Relaxed surfaces of Co (P63/mmc)

Miller indices refer to the conventional cell with roughly a = 2.5 Å, c = 4.1 Å. A slab's termination, or an adsorbate's site, needn't be the most stable one. Unless it was free, the lattice is the bulk crystal's, which may come from another functional.

A (0001) slab with N added as an adsorbate (Co42N, net moment 73.8 μB), relaxed in r2SCAN with the first 21 atoms held:
43
Lattice="-1.2355 6.4201 0 -6.1777 2.14 0 0 0 24.0646" pbc="T T F"
Co -1.236 0.713 5.791
Co -4.942 2.853 5.791
Co -2.471 2.853 5.791
Co -6.178 4.993 5.791
Co -3.707 4.993 5.791
Co -1.236 4.993 5.791
Co -4.942 7.133 5.791
Co -2.471 1.427 7.718
Co -6.178 3.567 7.718
Co -3.707 3.567 7.718
Co -1.236 3.567 7.718
Co -4.942 5.707 7.718
Co -2.471 5.707 7.718
Co -6.178 7.847 7.718
Co -1.236 0.713 9.8
Co -4.942 2.853 9.8
Co -2.471 2.853 9.8
Co -6.178 4.993 9.8
Co -3.707 4.993 9.8
Co -1.236 4.993 9.8
Co -4.942 7.133 9.8
Co -2.475 1.423 11.77
Co -6.179 3.566 11.763
Co -3.701 3.565 11.77
Co -1.235 3.568 11.763
Co -4.941 5.706 11.763
Co -2.471 5.707 11.759
Co -6.179 7.852 11.77
Co -1.23 0.718 13.825
Co -4.945 2.861 13.831
Co -2.464 2.852 13.831
Co -3.714 4.996 13.825
Co -1.234 4.986 13.825
Co -4.948 7.128 13.831
Co -6.178 4.993 13.852
Co -2.488 1.41 15.727
Co -3.684 3.561 15.727
Co -2.471 5.707 15.721
Co -6.184 7.87 15.727
Co -6.19 3.524 15.838
Co -1.267 3.599 15.838
Co -4.899 5.718 15.838
N -6.178 4.994 16.812

A (0001) slab with N added as an adsorbate (Co42N, net moment 75.2 μB), relaxed in r2SCAN with the first 21 atoms held:
43
Lattice="-1.2355 6.4201 0 -6.1777 2.14 0 0 0 24.0646" pbc="T T F"
Co -1.236 0.713 5.791
Co -4.942 2.853 5.791
Co -2.471 2.853 5.791
Co -6.178 4.993 5.791
Co -3.707 4.993 5.791
Co -1.236 4.993 5.791
Co -4.942 7.133 5.791
Co -2.471 1.427 7.718
Co -6.178 3.567 7.718
Co -3.707 3.567 7.718
Co -1.236 3.567 7.718
Co -4.942 5.707 7.718
Co -2.471 5.707 7.718
Co -6.178 7.847 7.718
Co -1.236 0.713 9.8
Co -4.942 2.853 9.8
Co -2.471 2.853 9.8
Co -6.178 4.993 9.8
Co -3.707 4.993 9.8
Co -1.236 4.993 9.8
Co -4.942 7.133 9.8
Co -2.462 1.42 11.772
Co -6.179 3.567 11.766
Co -3.717 3.562 11.772
Co -1.235 3.578 11.772
Co -4.942 5.707 11.77
Co -2.471 5.705 11.766
Co -6.176 7.848 11.766
Co -2.471 2.853 13.792
Co -6.172 4.974 13.809
Co -3.692 5.008 13.809
Co -4.962 7.139 13.809
Co -1.229 0.711 13.873
Co -4.948 2.849 13.873
Co -1.236 5 13.873
Co -2.489 1.435 15.726
Co -1.234 3.547 15.726
Co -3.69 3.578 15.726
Co -4.942 5.707 15.732
Co -6.171 3.602 15.897
Co -2.505 5.696 15.897
Co -6.151 7.823 15.897
N 0 0 16.925
